Relaxed structures from a DFT study of an O vacancy in amorphous Ga-Zn oxide (Ga:Zn = 1:1)

They can include metastable forms and reference structures, such as a clean host or a free molecule. Learned potentials proposed many of the starting structures, and made any amorphous part.

A periodic cell (Ga36O89Zn36, charge +2), relaxed in r2SCAN:
161
Lattice="12.6973 0 0 0 12.6973 0 0 0 12.6973" pbc="T T T"
O 3.02 2.453 0.042
O 0.25 12.03 0.014
O 8.127 1.175 0.071
Zn 7.07 7.217 0.148
Zn 2.507 8.023 0.074
O 5.449 1.054 0.166
O 0.537 7.349 0.18
Zn 6.945 2.648 0.435
Ga 0.972 5.559 0.833
O 7.471 11.425 0.853
Zn 12.088 8.816 1.122
O 3.104 11.642 1.076
O 8.246 8.563 1.201
O 10.407 12.539 1.385
Ga 8.569 0.128 1.528
Zn 4.169 0.601 1.498
Zn 10.158 4.625 1.511
O 5.876 6.254 1.504
Ga 11.441 1.509 1.674
Zn 1.222 11.76 1.746
O 12.043 5.237 1.796
O 3.106 8.634 1.848
Zn 2.13 2.737 1.937
Ga 7.199 9.901 1.901
O 0.58 1.428 2.02
O 2.085 4.691 2.142
O 7.141 3.359 2.181
O 5.604 9.167 2.23
O 0.517 9.979 2.218
Zn 4.157 10.389 2.206
O 8.71 5.793 2.262
O 10.406 2.904 2.402
O 10.922 7.841 2.361
Ga 6.954 5.149 2.529
Zn 4.679 7.484 2.535
Ga 9.13 7.587 2.54
O 3.436 1.702 2.875
Ga 1.668 8.793 2.987
O 7.889 0.674 3.114
Ga 11.912 6.477 3.121
O 4.829 12.024 3.148
O 0.974 7.093 3.161
O 7.78 10.534 3.498
Ga 7.382 2.35 3.703
Ga 2.175 5.71 3.686
O 11.284 0.93 3.85
Zn 6.609 12.056 3.916
O 1.839 12.156 3.88
Zn 0.558 1.055 3.957
Ga 3.553 0.349 4.093
O 3.577 6.879 4.073
Ga 10.422 2.576 4.214
O 6.266 5.135 4.211
O 8.697 7.963 4.302
O 2.201 9.334 4.689
O 8.726 3.06 4.801
O 11.438 6.193 4.837
Zn 10.531 12.14 4.776
O 5.975 2.103 4.854
Ga 8.163 9.617 5.027
O 1.32 5.053 5.149
Ga 1.333 10.898 5.151
O 1.492 1.979 5.34
Zn 7.67 5.442 5.362
O 12.244 11.084 5.374
Zn 5.306 3.775 5.486
O 9.659 10.543 5.533
O 11.581 3.236 5.572
Zn 10.075 7.39 5.577
Ga 3.378 7.933 5.641
O 6.845 11.836 5.797
O 3.892 0.281 5.871
Ga 0.75 3.523 5.94
Zn 0.275 6.586 6.1
O 9.637 0.532 6.159
Zn 5.697 0.691 6.273
O 9.093 5.926 6.416
Zn 10.638 4.751 6.477
O 4.999 7.143 6.507
O 4.217 9.555 6.506
Ga 11.156 10.067 6.476
Zn 2.28 0.908 6.711
Zn 7.964 2.834 6.727
O 1.992 7.324 6.723
O 11.429 8.307 6.719
O 7.474 9.042 6.665
O 6.753 4.402 6.823
Ga 8.204 12.376 6.892
Zn 10.898 1.694 6.953
O 4.102 4.306 7.002
O 1.724 11.482 6.985
Ga 5.757 8.709 7.124
O 9.76 3.186 7.517
Ga 5.353 5.559 7.505
O 7.138 1.224 7.559
O 11.786 5.96 7.602
O 12.499 0.959 7.665
Ga 3.243 10.574 7.7
O 0.994 3.746 7.807
O 11.294 10.934 8.077
Ga 0.123 11.918 8.058
Zn 8.352 6.109 8.222
Zn 2.991 3.501 8.317
O 8.349 11.203 8.281
O 2.605 1.511 8.489
Ga 2.369 7.475 8.501
Ga 11.161 7.539 8.543
O 9.316 7.843 8.472
Ga 8.262 9.352 8.566
O 6.503 6.35 8.708
O 4.34 11.663 8.715
O 2.464 9.295 8.768
Zn 0.448 2.222 8.94
O 6.193 9.063 9.021
Zn 12.636 5.053 9.062
O 3.938 6.743 9.223
Ga 9.684 3.341 9.33
Ga 3.717 0.512 9.536
Zn 6.947 1.378 9.51
O 8.844 4.912 9.665
O 1.275 6.488 9.674
O 12.18 8.78 9.726
O 0.548 11.603 9.827
O 11.524 3.468 9.857
Ga 5.588 7.387 9.891
Zn 10.968 10.317 9.947
Zn 5.735 10.827 9.854
O 8.791 1.901 10.006
O 5.047 1.664 10.111
Zn 1.185 9.765 10.138
Zn 8.776 11.762 10.114
O 11.218 6.391 10.192
O 3.012 3.86 10.263
O 9.024 9.789 10.323
O 6.975 12.298 10.477
Zn 2.882 5.769 10.627
O 0.78 1.817 10.792
Ga 9.661 5.823 11.031
Zn 12.662 7.331 11.05
O 10.443 12.154 11.028
O 2.848 12.549 11.072
Ga 0.985 0.054 11.207
Ga 1.877 3.111 11.495
Zn 9.686 1.297 11.592
Ga 4.613 2.441 11.743
Ga 11.639 3.528 11.742
O 5.55 7.176 11.658
O 2.347 9.582 11.667
O 8.663 7.102 11.778
O 5.191 10.899 11.777
Zn 9.339 8.861 12.017
Ga 3.387 11.027 12.039
O 0.601 4.301 12.133
O 5.677 3.834 12.238
Ga 6.421 12.29 12.244
O 10.189 4.544 12.257
O 11.241 1.945 12.545
O 2.906 6.094 12.536
Zn 4.806 5.53 12.644
O 10.971 9.755 12.551
Ga 11.154 11.576 12.645

A periodic cell (Ga36O89Zn36, charge +2), relaxed in HSE06:
161
Lattice="12.6973 0 0 0 12.6973 0 0 0 12.6973" pbc="T T T"
O 3.02 2.462 0.024
O 0.242 12.038 0.011
O 8.122 1.166 0.075
Zn 7.084 7.213 0.143
Zn 2.503 8.022 0.083
O 5.45 1.035 0.18
O 0.537 7.338 0.182
Zn 6.952 2.646 0.45
Ga 0.966 5.555 0.834
O 7.466 11.417 0.859
Zn 12.078 8.81 1.134
O 3.109 11.626 1.07
O 8.247 8.56 1.215
O 10.401 12.551 1.378
Ga 8.564 0.122 1.525
Zn 4.181 0.572 1.52
Zn 10.168 4.623 1.508
O 5.884 6.245 1.497
Ga 11.443 1.517 1.662
Zn 1.227 11.722 1.727
O 12.045 5.247 1.803
Zn 2.139 2.739 1.927
O 3.102 8.625 1.86
Ga 7.197 9.892 1.906
O 0.569 1.454 2.022
O 2.083 4.702 2.141
O 7.143 3.357 2.194
O 5.601 9.162 2.208
O 0.523 9.96 2.226
Zn 4.153 10.377 2.215
O 8.712 5.789 2.259
O 10.417 2.902 2.402
O 10.918 7.834 2.376
Ga 6.96 5.146 2.523
Zn 4.687 7.477 2.537
Ga 9.131 7.577 2.541
O 3.433 1.692 2.872
Ga 1.672 8.783 3.001
O 7.868 0.663 3.101
Ga 11.915 6.479 3.128
O 0.971 7.093 3.185
O 4.816 12.014 3.158
O 7.75 10.504 3.516
Ga 7.389 2.338 3.705
Ga 2.172 5.71 3.688
O 11.277 0.923 3.857
Zn 0.553 1.047 3.945
Zn 6.605 12.041 3.925
O 1.836 12.15 3.881
Ga 3.54 0.345 4.093
O 3.573 6.878 4.077
Ga 10.431 2.568 4.207
O 6.27 5.17 4.197
O 8.701 7.935 4.305
O 2.206 9.337 4.694
O 8.737 3.026 4.796
O 11.447 6.185 4.838
Zn 10.536 12.128 4.788
O 5.98 2.129 4.851
Ga 8.181 9.587 5.023
O 1.327 5.041 5.147
Ga 1.336 10.897 5.152
O 1.475 1.973 5.338
Zn 7.663 5.494 5.361
O 12.253 11.073 5.377
Zn 5.315 3.812 5.457
O 9.682 10.501 5.506
O 11.575 3.233 5.569
Zn 10.095 7.378 5.586
Ga 3.381 7.93 5.644
O 6.832 11.871 5.808
O 3.889 0.3 5.862
Ga 0.741 3.517 5.931
Zn 0.283 6.575 6.104
O 9.641 0.498 6.18
Zn 5.694 0.724 6.263
O 9.095 5.927 6.424
Zn 10.635 4.746 6.484
O 5.009 7.152 6.502
O 4.209 9.551 6.52
Ga 11.168 10.058 6.473
Zn 2.28 0.912 6.706
Zn 7.964 2.854 6.721
O 2.002 7.323 6.725
O 11.438 8.305 6.729
O 7.466 9.053 6.659
O 6.758 4.424 6.8
Zn 10.887 1.689 6.95
Ga 8.183 12.395 6.907
O 4.119 4.313 7
O 1.722 11.489 6.983
Ga 5.756 8.718 7.123
O 9.759 3.184 7.528
Ga 5.363 5.565 7.491
O 7.138 1.245 7.569
O 11.785 5.963 7.602
O 12.486 0.956 7.677
Ga 3.235 10.579 7.701
O 0.989 3.742 7.794
O 11.307 10.926 8.068
Ga 0.122 11.921 8.057
Zn 8.354 6.118 8.232
Zn 2.988 3.512 8.302
O 8.344 11.203 8.277
O 2.612 1.516 8.483
Ga 2.365 7.493 8.499
Ga 11.163 7.54 8.547
O 9.319 7.856 8.464
Ga 8.261 9.357 8.556
O 6.496 6.348 8.704
O 4.322 11.664 8.724
O 2.437 9.309 8.754
Zn 0.458 2.22 8.933
O 6.196 9.065 9.014
Zn 12.641 5.055 9.052
O 3.933 6.784 9.228
Ga 9.686 3.348 9.336
Ga 3.706 0.516 9.541
Zn 6.944 1.391 9.52
O 8.851 4.918 9.672
O 1.271 6.505 9.662
O 12.173 8.783 9.739
Zn 5.729 10.834 9.849
O 0.539 11.615 9.827
O 11.524 3.473 9.858
Ga 5.588 7.391 9.882
Zn 10.964 10.322 9.934
O 8.787 1.923 10.021
O 5.034 1.66 10.128
Zn 1.18 9.778 10.139
Zn 8.763 11.75 10.116
O 2.978 3.888 10.237
O 11.215 6.394 10.187
O 9.023 9.787 10.313
O 6.971 12.303 10.485
Zn 2.875 5.787 10.616
O 0.791 1.823 10.789
Ga 9.672 5.819 11.035
Zn 12.663 7.322 11.046
O 10.427 12.146 11.035
O 2.838 12.542 11.068
Ga 0.98 0.062 11.207
Ga 1.884 3.124 11.48
Zn 9.681 1.293 11.596
O 5.579 7.164 11.641
Ga 11.648 3.525 11.736
O 2.348 9.581 11.664
Ga 4.624 2.416 11.77
O 8.697 7.098 11.805
O 5.185 10.902 11.769
Zn 9.345 8.868 12.012
Ga 3.385 11.025 12.032
O 0.604 4.294 12.14
O 5.68 3.815 12.24
Ga 6.42 12.279 12.247
O 10.204 4.542 12.254
O 11.241 1.948 12.537
O 2.921 6.099 12.523
Zn 4.82 5.528 12.635
O 10.964 9.765 12.575
Ga 11.149 11.58 12.647

A periodic cell (Ga36O89Zn36, charge +2), relaxed in r2SCAN:
161
Lattice="12.6973 0 0 0 12.6973 0 0 0 12.6973" pbc="T T T"
O 10.791 9.661 0.014
O 8.042 0.979 0.054
Zn 7.201 7.01 0.2
O 5.415 1.002 0.266
O 0.571 7.257 0.255
Zn 7.031 2.584 0.469
Ga 0.59 5.477 0.897
O 7.234 11.375 1.017
O 3.006 11.707 1.051
Zn 12.054 8.762 1.157
O 7.96 8.546 1.312
O 10.327 12.421 1.385
Ga 11.365 1.404 1.508
Zn 10.099 4.535 1.462
O 5.861 6.199 1.508
Ga 8.499 0.01 1.571
Zn 4.276 0.278 1.644
Zn 1.19 11.748 1.628
Zn 2.186 2.7 1.72
O 0.512 1.436 1.817
O 3.303 8.312 1.759
O 1.941 4.677 1.94
O 11.822 5.319 2.019
O 0.597 9.933 2.071
Ga 7.019 9.896 2.105
O 7.064 3.288 2.228
O 8.652 5.67 2.15
O 10.344 2.769 2.29
Ga 9.033 7.463 2.407
Ga 6.908 5.09 2.549
O 10.787 7.937 2.46
O 3.509 1.712 2.737
Zn 4.721 7.342 2.66
Ga 1.876 8.831 2.77
O 7.855 0.655 3.134
O 0.969 7.218 3.138
Ga 11.883 6.665 3.247
O 5.777 9.026 3.408
Ga 2.054 5.689 3.461
O 4.823 11.963 3.482
O 7.914 10.504 3.617
Zn 0.549 1.196 3.748
Ga 7.375 2.331 3.753
O 1.783 12.335 3.751
O 11.309 0.92 3.88
Ga 3.481 0.516 4.108
Ga 10.407 2.555 4.124
O 3.627 6.419 4.052
O 8.305 7.6 4.129
Zn 6.731 12.07 4.071
O 6.3 5.123 4.264
Zn 4.339 10.196 4.307
O 2.433 9.662 4.357
Ga 7.338 9.075 4.633
O 8.748 2.987 4.809
O 1.029 5.086 4.844
Ga 1.315 11.004 4.906
O 11.358 6.495 4.964
Zn 10.826 12.136 4.964
O 1.505 2.063 5.138
O 6.096 2.17 5.062
O 12.2 10.773 5.095
Zn 5.253 3.848 5.439
Zn 9.813 7.487 5.393
O 11.463 3.302 5.507
Zn 7.523 5.603 5.542
Ga 0.655 3.554 5.723
O 3.821 0.427 5.898
Ga 3.571 6.248 5.9
O 6.815 11.876 5.947
O 9.901 9.346 5.981
Zn 0.238 6.458 6.134
O 9.726 0.303 6.237
O 3.668 4.44 6.265
O 4.425 9.935 6.323
Zn 5.642 0.695 6.376
Zn 10.563 4.801 6.55
O 9.043 6.045 6.492
O 7.216 8.888 6.467
Ga 11.605 9.752 6.514
O 2.071 7.039 6.582
Zn 2.235 1.204 6.68
Zn 7.826 2.89 6.714
O 1.667 11.663 6.732
O 5.02 6.997 6.81
Zn 10.821 1.772 6.912
O 6.607 4.453 7.008
Ga 8.178 12.423 7.026
O 12.551 8.38 7.271
Ga 5.508 8.738 7.253
Ga 3.311 10.897 7.427
O 9.639 3.21 7.506
O 0.926 3.818 7.514
Ga 8.766 9.378 7.457
O 12.501 1.102 7.571
O 7.16 1.231 7.644
O 11.731 5.954 7.71
O 11.434 10.997 7.846
Ga 0.207 12.075 7.925
Ga 1.646 8.08 7.988
Zn 2.905 3.928 8.072
Ga 5.658 5.652 8.078
O 8.503 11.015 8.21
Zn 8.644 6.391 8.361
O 2.585 1.791 8.47
O 9.637 8.141 8.522
O 2.403 9.654 8.472
O 4.287 11.979 8.565
O 6.846 6.868 8.814
Ga 11.415 7.592 8.752
Zn 0.535 2.381 8.865
O 4.223 5.094 9.009
O 5.618 9.255 9.016
Zn 0.045 5.037 9.108
Ga 9.621 3.422 9.331
Ga 3.6 0.696 9.541
O 1.432 7.088 9.522
Zn 6.898 1.402 9.588
O 9.011 5.097 9.715
O 0.447 11.73 9.747
O 11.462 3.407 9.768
Zn 11.282 10.693 9.799
Zn 5.497 11.001 9.793
O 1.756 4.33 9.892
O 12.2 8.999 9.95
O 8.66 2.072 10.074
Zn 1.346 9.91 10.118
O 5 1.713 10.188
Zn 2.947 5.978 10.154
Ga 6.561 8.106 10.185
Zn 8.423 11.004 10.164
O 11.458 6.428 10.322
O 6.98 12.281 10.451
O 0.71 1.896 10.798
O 7.887 9.28 10.797
O 10.125 11.779 10.971
O 2.754 12.532 10.997
Zn 0.21 7.497 11.102
Ga 0.92 0.138 11.205
Ga 9.912 5.789 11.171
Zn 9.491 1.025 11.409
Ga 1.753 3.358 11.406
Ga 11.598 3.217 11.625
O 5.858 7.196 11.576
O 2.387 9.541 11.66
O 5.12 10.971 11.731
Ga 4.687 2.387 11.883
O 3.155 6.102 12.043
Zn 9.184 8.846 12.143
Ga 3.342 11.037 12.11
O 5.809 3.781 12.239
O 10.231 4.324 12.232
O 9.032 6.936 12.231
Ga 6.396 12.271 12.236
O 11.083 1.63 12.36
O 0.366 4.108 12.368
Zn 4.963 5.555 12.355
O 2.999 2.694 12.516
Ga 11.033 11.451 12.624
O 0.116 11.947 12.589
Zn 2.712 7.863 12.661

A periodic cell (Ga36O89Zn36, charge +2), relaxed in HSE06:
161
Lattice="12.6973 0 0 0 12.6973 0 0 0 12.6973" pbc="T T T"
O 10.788 9.676 0.022
O 8.03 0.973 0.054
Zn 7.207 7.019 0.205
O 5.41 1.001 0.259
O 0.568 7.248 0.252
Zn 7.011 2.58 0.479
Ga 0.589 5.476 0.899
O 7.227 11.375 1.022
O 3.006 11.716 1.038
Zn 12.048 8.764 1.158
O 7.963 8.549 1.32
O 10.32 12.439 1.377
Ga 11.366 1.42 1.5
Zn 10.105 4.542 1.47
O 5.867 6.197 1.508
Ga 8.493 0.011 1.566
Zn 4.271 0.284 1.643
Zn 1.195 11.715 1.613
Zn 2.186 2.703 1.716
O 0.499 1.46 1.823
O 3.3 8.311 1.771
O 1.936 4.682 1.942
O 11.828 5.328 2.022
O 0.602 9.917 2.078
Ga 7.024 9.897 2.107
O 7.074 3.294 2.232
O 8.652 5.681 2.152
O 10.359 2.776 2.3
Ga 9.034 7.468 2.411
Ga 6.915 5.093 2.546
O 10.786 7.932 2.458
O 3.501 1.706 2.741
Zn 4.719 7.334 2.663
Ga 1.876 8.82 2.784
O 7.847 0.661 3.121
O 0.972 7.212 3.146
Ga 11.887 6.672 3.245
O 5.787 9.032 3.408
Ga 2.048 5.682 3.468
O 4.818 11.961 3.484
O 7.915 10.503 3.616
Zn 0.543 1.185 3.745
Ga 7.381 2.332 3.753
O 1.781 12.329 3.76
O 11.304 0.918 3.895
Ga 3.476 0.507 4.104
Ga 10.413 2.551 4.129
O 3.62 6.41 4.056
O 8.313 7.611 4.13
Zn 6.733 12.071 4.061
O 6.309 5.134 4.255
Zn 4.34 10.195 4.311
O 2.43 9.666 4.36
Ga 7.342 9.077 4.63
O 8.754 2.969 4.81
O 1.031 5.075 4.848
Ga 1.315 11.003 4.913
O 11.369 6.514 4.957
Zn 10.814 12.125 4.955
O 1.485 2.06 5.142
O 6.103 2.183 5.056
O 12.205 10.772 5.11
Zn 5.259 3.865 5.424
Zn 9.817 7.485 5.398
O 11.459 3.302 5.511
Zn 7.515 5.613 5.551
Ga 0.647 3.549 5.728
O 3.824 0.443 5.885
Ga 3.568 6.252 5.903
O 6.819 11.89 5.937
O 9.909 9.346 5.987
Zn 0.24 6.455 6.13
O 9.729 0.286 6.249
O 3.68 4.451 6.268
O 4.425 9.934 6.332
Zn 5.649 0.707 6.356
O 9.046 6.042 6.489
O 7.217 8.896 6.461
Ga 11.608 9.751 6.522
Zn 10.559 4.793 6.563
O 2.07 7.045 6.579
Zn 2.242 1.205 6.672
Zn 7.826 2.89 6.717
O 1.671 11.654 6.739
O 5.017 7.003 6.811
Zn 10.817 1.761 6.917
O 6.609 4.462 7.006
Ga 8.174 12.422 7.023
O 12.547 8.381 7.28
Ga 5.512 8.739 7.253
Ga 3.305 10.88 7.437
O 9.639 3.204 7.518
O 0.927 3.813 7.514
Ga 8.769 9.379 7.452
O 12.498 1.094 7.587
O 7.164 1.228 7.643
O 11.734 5.956 7.708
O 11.447 10.993 7.849
Ga 0.212 12.073 7.926
Ga 1.635 8.069 7.987
Zn 2.91 3.926 8.071
Ga 5.652 5.655 8.073
O 8.5 11.013 8.2
Zn 8.643 6.391 8.36
O 2.593 1.786 8.464
O 9.642 8.139 8.508
O 2.397 9.636 8.468
O 4.268 11.964 8.575
O 6.843 6.866 8.808
Ga 11.415 7.59 8.752
Zn 0.549 2.375 8.864
O 4.224 5.098 9.004
O 5.628 9.251 9.014
Zn 0.041 5.029 9.103
Ga 9.619 3.423 9.338
Ga 3.597 0.692 9.539
O 1.427 7.081 9.517
Zn 6.899 1.398 9.586
O 9.013 5.097 9.716
O 0.455 11.725 9.746
O 11.456 3.412 9.778
Zn 11.3 10.697 9.8
Zn 5.49 10.994 9.797
O 1.754 4.319 9.895
O 12.201 8.993 9.955
O 8.658 2.079 10.08
Zn 1.349 9.898 10.115
O 4.992 1.707 10.187
Zn 2.941 5.969 10.155
Ga 6.573 8.105 10.178
Zn 8.421 11.01 10.155
O 11.446 6.429 10.316
O 6.976 12.278 10.455
O 0.71 1.886 10.794
O 7.9 9.278 10.783
O 10.128 11.776 10.971
O 2.749 12.532 10.992
Zn 0.203 7.478 11.097
Ga 0.92 0.133 11.201
Ga 9.905 5.791 11.17
Zn 9.485 1.028 11.414
Ga 1.738 3.347 11.403
Ga 11.588 3.233 11.629
O 5.882 7.196 11.568
O 2.391 9.55 11.662
O 5.118 10.979 11.733
Ga 4.68 2.384 11.876
O 3.173 6.12 12.034
Zn 9.189 8.845 12.141
Ga 3.344 11.044 12.104
O 5.799 3.772 12.233
O 10.231 4.339 12.238
O 9.036 6.941 12.228
Ga 6.395 12.274 12.237
Zn 4.975 5.561 12.347
O 11.077 1.648 12.359
O 0.363 4.111 12.366
O 2.994 2.695 12.504
Ga 11.027 11.461 12.626
O 0.107 11.96 12.589
Zn 2.717 7.87 12.669

A periodic cell (Ga36O89Zn36, charge +2), relaxed in r2SCAN:
161
Lattice="12.6973 0 0 0 12.6973 0 0 0 12.6973" pbc="T T T"
O 3.003 2.424 0.021
O 5.392 1.055 0.134
O 8.08 1.149 0.054
Zn 7.062 7.212 0.142
Zn 2.502 7.998 0.077
O 0.276 12.036 0.052
O 0.519 7.321 0.164
Zn 6.912 2.645 0.377
Ga 0.91 5.557 0.84
O 7.427 11.431 0.871
Zn 12.044 8.762 1.077
O 3.123 11.617 1.087
O 8.156 8.581 1.224
Zn 4.022 0.65 1.441
O 10.396 12.562 1.387
Ga 8.558 0.122 1.521
Zn 10.098 4.655 1.532
O 5.832 6.302 1.516
Ga 11.394 1.581 1.711
O 12.004 5.231 1.819
O 3.122 8.659 1.824
Zn 1.219 11.633 1.789
Zn 2.093 2.842 1.913
O 0.519 1.692 1.992
Ga 7.157 9.935 1.961
O 7.135 3.408 2.095
O 2.09 4.773 2.118
O 0.478 9.869 2.169
O 8.658 5.83 2.306
O 10.867 7.82 2.324
O 10.284 2.932 2.429
Zn 4.163 10.539 2.373
Ga 6.901 5.181 2.529
Zn 4.656 7.556 2.535
O 5.578 9.281 2.521
Ga 9.079 7.627 2.563
O 3.411 1.81 2.835
Ga 1.677 8.766 2.965
O 7.952 0.734 3.118
Ga 11.868 6.492 3.129
O 4.981 12.228 3.119
O 0.933 7.096 3.189
O 7.924 10.596 3.473
Ga 7.336 2.398 3.608
Ga 2.145 5.73 3.696
O 1.624 12.1 3.699
O 11.3 0.978 3.817
Zn 0.671 1.098 3.846
Zn 6.734 12.09 3.931
O 3.548 6.899 4.066
Ga 4.279 0.939 4.157
Ga 10.355 2.561 4.234
O 6.266 5.011 4.222
O 8.703 8.062 4.318
O 5.788 2.058 4.592
O 2.198 9.361 4.658
O 8.617 3.063 4.815
O 11.396 6.218 4.847
Zn 10.609 12.183 4.78
Ga 1.267 10.931 5.037
Ga 8.116 9.688 5.064
O 1.286 5.056 5.152
O 1.487 2.005 5.325
Zn 7.73 5.166 5.355
O 12.172 11.032 5.386
Zn 5.268 3.68 5.503
O 11.528 3.243 5.583
Zn 9.997 7.374 5.591
Ga 3.349 7.953 5.62
O 9.548 10.687 5.7
O 6.883 11.65 5.8
O 3.965 0.351 5.852
Ga 0.713 3.518 5.933
O 9.608 0.617 6.1
Zn 0.247 6.589 6.09
O 9.05 5.881 6.421
Zn 10.619 4.748 6.508
O 4.953 7.107 6.5
O 4.234 9.543 6.487
Ga 11.087 10.079 6.53
Zn 2.285 0.873 6.617
O 1.953 7.367 6.713
O 11.32 8.316 6.747
O 7.476 8.981 6.688
Zn 5.583 0.076 6.767
Zn 7.936 2.655 6.767
O 6.707 4.241 6.827
Ga 8.332 12.22 6.819
O 1.713 11.489 6.923
Zn 10.896 1.71 6.969
O 4.06 4.272 6.973
Ga 5.754 8.645 7.117
O 9.707 3.164 7.534
Ga 5.343 5.505 7.452
O 7.117 1.036 7.556
O 11.772 5.961 7.602
Ga 3.217 10.56 7.641
O 12.477 0.943 7.66
O 0.96 3.728 7.807
O 11.282 10.951 8.118
Ga 0.13 11.909 8.054
Zn 8.33 6.075 8.226
Zn 2.959 3.46 8.296
O 8.333 11.159 8.305
O 2.579 1.461 8.438
Ga 2.359 7.483 8.488
O 9.279 7.792 8.539
O 4.429 11.725 8.534
Ga 11.131 7.526 8.556
Ga 8.242 9.31 8.598
O 6.47 6.309 8.662
O 2.49 9.315 8.768
Zn 0.451 2.188 8.936
O 6.17 9.035 9.022
Zn 12.617 5.035 9.057
O 3.913 6.738 9.215
Ga 9.661 3.337 9.347
Ga 3.704 0.499 9.502
Zn 6.947 1.337 9.502
O 1.262 6.483 9.647
O 8.82 4.907 9.692
O 12.174 8.772 9.724
Zn 5.738 10.807 9.844
O 0.561 11.594 9.824
O 11.5 3.455 9.869
Ga 5.569 7.348 9.867
O 8.764 1.893 10.01
Zn 10.963 10.307 9.992
O 5.033 1.654 10.066
Zn 1.181 9.754 10.134
Zn 8.768 11.743 10.131
O 2.981 3.822 10.248
O 11.213 6.373 10.191
O 9.005 9.775 10.348
O 6.96 12.276 10.482
Zn 2.863 5.74 10.6
O 0.779 1.779 10.786
Ga 9.653 5.833 11.039
Zn 12.67 7.311 11.028
O 10.44 12.152 11.041
O 2.872 12.482 11.028
Ga 1.008 0.024 11.221
Ga 1.841 3.095 11.497
Zn 9.662 1.284 11.596
O 5.567 7.154 11.634
Ga 4.585 2.445 11.696
O 2.33 9.559 11.668
Ga 11.602 3.532 11.757
O 8.686 7.106 11.833
O 5.191 10.871 11.751
O 0.576 4.293 12.134
Zn 9.309 8.885 12.058
Ga 3.396 10.977 12.061
O 5.646 3.84 12.192
O 10.169 4.564 12.278
Ga 6.393 12.297 12.251
O 2.909 6.091 12.492
O 10.96 9.779 12.534
O 11.191 1.957 12.559
Zn 4.79 5.535 12.635
Ga 11.168 11.601 12.668
